Relaxed surfaces of HfO2 (Pbca)

Miller indices refer to the conventional cell with roughly a = 10.0 Å, b = 5.2 Å, c = 5.1 Å. A slab's termination, or an adsorbate's site, needn't be the most stable one. Unless it was free, the lattice is the bulk crystal's, which may come from another functional.

A (311) slab (40 Hf and 80 O atoms), relaxed in r2SCAN with the first 48 atoms held:
120
Lattice="7.2792 0 0 3.2869 14.8103 0 0 0 28.3823" pbc="T T F"
O 3.381 8.002 11.8
Hf 7.922 12.771 11.849
O 2.634 3.171 11.982
O 7.901 10.564 11.994
O 6.257 3.468 12.332
O 4.278 10.886 12.32
Hf 6.133 1.31 12.431
O 5.259 6.122 12.442
O 7.966 7.327 12.418
O 7.766 14.724 12.427
Hf 2.757 1.122 12.604
Hf 4.287 4.239 12.883
O 5.072 14.049 13.045
Hf 0.911 4.051 13.055
O 2.565 5.448 13.06
O 9.645 12.844 13.068
O 0.787 1.893 13.155
O 6.053 9.285 13.167
O 4.41 2.19 13.505
O 2.43 9.608 13.493
Hf 2.409 7.4 13.638
O 6.95 12.17 13.687
Hf 6.312 7.212 13.811
Hf 7.776 10.279 14.136
O 7.138 5.321 14.259
Hf 4.4 10.091 14.308
O 6.391 0.491 14.442
O 4.379 7.883 14.453
O 2.735 0.788 14.791
O 8.035 8.206 14.779
O 1.737 3.442 14.901
O 4.444 4.647 14.878
O 4.244 12.043 14.886
Hf 5.898 13.44 14.891
Hf 9.801 13.252 15.063
Hf 0.765 1.558 15.342
Hf 4.668 1.37 15.515
O 6.322 2.767 15.52
O 6.123 10.163 15.528
O 8.829 11.369 15.505
O 2.531 6.605 15.626
O 7.831 14.022 15.615
O 6.187 6.927 15.952
O 4.175 14.32 15.964
Hf 6.166 4.72 16.097
O 3.428 9.489 16.146
Hf 2.79 4.532 16.27
Hf 4.254 7.598 16.595
O 7.929 12.648 7.686
O 2.594 0.179 8.21
O 6.21 0.378 8.489
O 3.556 2.897 8.747
Hf 9.363 13.185 8.843
Hf 6.259 12.703 8.902
O 4.184 13.271 9.099
Hf 4.193 1.07 9.16
O 6.504 10.828 9.203
Hf 0.94 0.679 9.322
O 0.663 2.77 9.434
O 6.245 5.771 9.546
O 2.557 6.033 9.752
O 7.751 13.804 9.944
Hf 2.497 4.009 10.027
O 8.677 8.678 10.005
O 4.049 9.965 9.996
Hf 6.361 3.882 10.26
Hf 7.856 6.994 10.44
O 6.011 8.055 10.545
O 2.577 0.938 10.592
O 5.376 1.965 10.598
Hf 4.478 6.706 10.637
O 9.549 12.096 10.621
O 4.368 4.557 10.754
Hf 5.792 10.074 10.925
O 5.936 12.457 11.025
O 7.271 0.035 11.121
O 8.014 4.787 11.082
Hf 2.499 9.804 11.23
Hf 4.027 12.888 11.717
O 3.563 2.604 16.699
Hf 8.144 7.381 16.796
O 8.152 5.209 16.925
O 6.161 12.667 16.935
O 4.536 5.515 17.229
O 0.954 1.876 17.315
Hf 9.657 10.768 17.275
O 9.769 12.92 17.281
O 5.408 0.77 17.359
O 7.959 9.41 17.377
Hf 6.244 10.599 17.519
Hf 7.812 13.699 17.69
O 6.296 3.856 17.98
O 2.624 7.474 17.976
O 5.334 8.697 17.971
O 4.278 11.276 18.081
Hf 4.406 13.553 18.314
O 2.914 0.003 18.449
O 2.715 4.217 18.43
Hf 2.673 2.122 18.576
O 7.211 6.83 18.622
O 7.91 11.737 18.553
Hf 6.601 1.855 18.743
O 7.175 0.03 19.182
Hf 4.798 4.625 19.173
Hf 8.029 4.898 19.237
O 2.534 9.853 19.175
O 4.575 2.508 19.443
O 1.009 2.726 19.661
O 4.541 6.612 19.77
Hf 6.026 8.059 19.785
O 6.18 10.236 19.816
Hf 2.719 7.656 19.969
O 4.783 12.72 20.044
Hf 8.239 10.499 20.242
Hf 4.098 10.848 20.197
O 6.384 4.749 20.345
O 1.927 5.937 20.435
O 8.022 8.544 20.621
O 4.274 8.843 20.83
O 9.686 11.295 21.259

A (301) slab (32 Hf and 64 O atoms), relaxed in r2SCAN:
96
Lattice="5.2297 0 0 0 18.1931 0 0 0 26.1906" pbc="T T F"
O 0.954 14.707 7.428
O 1.356 5.359 7.702
O 4.098 8.416 7.995
O 4.812 11.978 7.995
Hf 2.277 15.988 8.077
O 3.672 17.601 8.065
O 1.133 17.657 8.192
Hf 0.272 6.938 8.257
O 1.358 8.624 8.411
Hf 5.048 10.161 8.627
Hf 2.499 0.867 8.997
O 2.026 12.629 8.997
Hf 0.316 13.546 8.956
O 4.147 2.001 9.078
O 1.595 2.759 9.186
O 3.865 6.176 9.292
O 3.86 15.303 9.254
Hf 2.3 4.712 9.369
O 3.365 10.137 9.738
Hf 4.963 17.107 9.657
Hf 2.836 8.149 9.823
O 1.363 15.697 9.832
O 1.333 6.507 9.95
O 0.726 10.533 10.352
O 3.343 18.078 10.544
O 0.886 0.522 10.605
Hf 0.037 2.533 10.586
Hf 2.466 11.731 10.712
O 3.896 4.14 10.779
O 4.048 13.219 10.761
O 4.612 7.986 10.984
O 1.192 4.344 11.116
O 1.309 13.513 11.237
Hf 2.835 14.985 11.213
Hf 4.986 5.946 11.376
O 1.999 8.457 11.673
O 4.555 16.105 11.679
Hf 0.261 9.514 12.148
O 3.747 1.996 12.188
O 3.932 11.101 12.221
Hf 2.354 0.354 12.265
O 3.218 5.915 12.405
O 1.905 16.475 12.437
O 1.257 2.201 12.525
O 1.403 11.363 12.609
Hf 5.088 12.877 12.597
Hf 2.716 3.871 12.687
O 0.683 6.305 13.108
O 3.298 14.002 13.083
Hf 0.101 16.436 13.503
Hf 2.473 7.43 13.593
O 4.018 8.944 13.581
O 3.872 18.106 13.666
O 4.519 3.832 13.753
O 0.603 14.392 13.785
Hf 4.969 1.76 13.925
O 1.132 0.118 14.002
O 1.317 9.206 13.969
Hf 2.876 10.793 14.043
O 1.94 4.202 14.511
O 4.614 11.85 14.517
Hf 2.371 14.361 14.815
Hf 0.22 5.322 14.978
O 3.924 6.794 14.953
O 3.807 15.963 15.075
O 1.997 12.321 15.206
O 1.433 7.088 15.429
O 1.282 16.167 15.411
Hf 5.081 8.576 15.479
O 3.501 1.591 15.586
O 0.729 2.229 15.647
Hf 2.652 17.774 15.605
O 3.34 9.774 15.839
O 3.948 13.8 16.241
O 3.977 4.61 16.358
Hf 0.221 12.158 16.368
Hf 2.348 3.2 16.533
O 0.75 10.17 16.453
Hf 4.915 15.595 16.821
O 1.245 5.004 16.937
O 1.25 14.131 16.899
O 4.209 17.548 17.005
O 1.532 0.113 17.113
Hf 5.114 1.247 17.194
Hf 2.931 6.761 17.234
O 4.641 7.678 17.193
Hf 2.433 10.146 17.563
O 3.972 11.683 17.78
Hf 2.887 13.369 17.934
O 3.748 2.649 17.998
O 1.057 2.706 18.126
Hf 4.892 4.319 18.113
O 2.197 8.329 18.195
O 1.483 11.89 18.196
O 3.971 14.948 18.489
O 3.569 5.6 18.763

A (312) slab (48 Hf and 96 O atoms), relaxed in r2SCAN with the first 57 atoms held:
144
Lattice="11.6205 0 0 -2.5008 12.1235 0 0 0 26.8572" pbc="T T F"
O 3.324 2.447 11.264
O 7.706 4.797 11.381
O 3.539 10.846 11.362
Hf 1.809 0.915 11.478
O 2.182 8.1 11.479
O 7.884 8.13 11.522
Hf 0.25 7.091 11.645
O 0.726 5.116 11.848
O 8.18 11.165 11.83
O 3.686 0.024 11.853
O 5.352 6.098 11.872
Hf 1.662 10.172 12.056
Hf 2.603 4.224 12.223
O 5.649 9.133 12.179
O -0.27 9.163 12.222
O 8.327 0.343 12.321
O 9.993 6.417 12.339
O 1.089 2.693 12.438
O 6.791 2.723 12.481
Hf 4.036 7.644 12.454
Hf 4.936 1.648 12.551
Hf 6.39 4.777 13.032
O 4.535 3.702 13.102
O 10.237 3.731 13.146
Hf 4.789 10.905 13.129
O 1.333 0.007 13.244
O 2.998 6.082 13.263
Hf 8.723 2.2 13.36
O 3.176 9.415 13.404
O 9.095 9.385 13.361
Hf 7.163 8.376 13.527
O 5.974 0.326 13.711
O 10.6 1.309 13.735
O 7.639 6.401 13.73
O 0.645 7.383 13.754
Hf 8.576 11.457 13.938
Hf 9.516 5.509 14.105
O 0.942 10.418 14.061
O 6.643 10.448 14.104
O 3.62 1.628 14.203
O 5.286 7.702 14.221
O 8.002 3.978 14.319
Hf -0.671 8.928 14.336
Hf 0.229 2.933 14.433
O 2.084 4.008 14.363
Hf 1.683 6.062 14.914
Hf 2.582 0.066 15.011
O -0.172 4.987 14.984
O 5.53 5.016 15.028
O 8.246 1.292 15.126
O 9.912 7.367 15.144
Hf 4.016 3.485 15.242
O 4.388 10.67 15.243
O -1.531 10.7 15.286
Hf 2.456 9.661 15.409
O 1.267 1.611 15.593
O 2.932 7.686 15.612
O 10.863 2.715 7.361
O -1.214 12.12 7.483
O 0.299 5.615 7.566
O 1.45 8.301 7.683
O -0.82 9.55 7.843
O 2.999 3.421 8.17
Hf 10.256 4.441 8.239
O 9.494 6.411 8.284
Hf -0.303 7.527 8.32
Hf 9.17 10.633 8.292
O 3.544 6.425 8.422
O 4.623 0.311 8.459
Hf 0.392 1.615 8.452
O 3.701 9.983 8.602
Hf 0.428 11.254 8.633
O 10.563 0.145 8.675
Hf 1.989 5.084 8.673
O 8.38 3.849 8.761
Hf 2.657 8.42 9.205
Hf 4.115 2.2 9.31
O 0.564 3.599 9.401
O 8.169 9.388 9.416
O 2.387 1.002 9.461
O 7.894 1.067 9.453
O 5.534 3.845 9.54
O 6.776 6.843 9.504
Hf 3.968 11.689 9.597
O 1.012 6.794 9.717
Hf 4.99 5.832 9.775
O 1.283 10.014 9.953
O 5.913 10.791 9.986
O -1.314 10.98 10.022
Hf 7.381 2.963 10.212
O 10.221 4.936 10.216
O -1.27 7.868 10.245
Hf 8.703 6.334 10.33
O 4.473 7.882 10.322
Hf 6.335 8.829 10.267
O 5.67 1.45 10.541
O 3.133 5.053 10.497
Hf 9.545 0.353 10.578
O -0.068 1.427 10.557
O 9.279 2.407 11.188
Hf -0.502 3.459 11.235
Hf 9.454 9.524 11.291
O 5.848 2.515 15.631
O 7.576 8.657 15.621
O 7.864 11.741 15.879
Hf 6.383 0.579 15.979
O 1.891 11.729 16.026
O 10.657 2.915 16.144
Hf 4.969 6.749 16.051
O 0.558 8.944 16.106
O 3.297 5.232 16.237
O 9.051 5.275 16.263
Hf 6.26 10.245 16.28
Hf 7.145 4.174 16.423
Hf 8.672 7.337 16.762
Hf 9.426 1.38 16.855
O 3.291 2.602 16.92
O 0.908 6.25 16.885
O 6.851 6.319 16.875
Hf -0.649 4.899 17.028
O 5.132 8.695 17.08
O -0.433 11.931 17.098
Hf 9.176 10.937 17.236
O 5.47 12.035 17.183
O 8.283 2.858 17.449
O -1.809 8.969 17.531
O 2.76 9.932 17.536
Hf 1.426 1.84 17.691
O 5.71 3.952 17.808
Hf 0.093 8.213 17.903
O 7.479 10.218 17.89
O 5.387 0.838 18.047
O 11.309 0.808 17.994
O 0.873 3.849 17.974
O -1.298 6.565 18.082
O 4.222 6.61 18.086
Hf 1.29 11.585 18.078
Hf 2.519 5.465 18.153
Hf 3.66 8.466 18.421
Hf 4.463 2.662 18.528
O 1.962 7.424 18.89
O 0.492 9.922 18.892
O 2.89 1.174 19.022
O 3.3 4.113 19.322
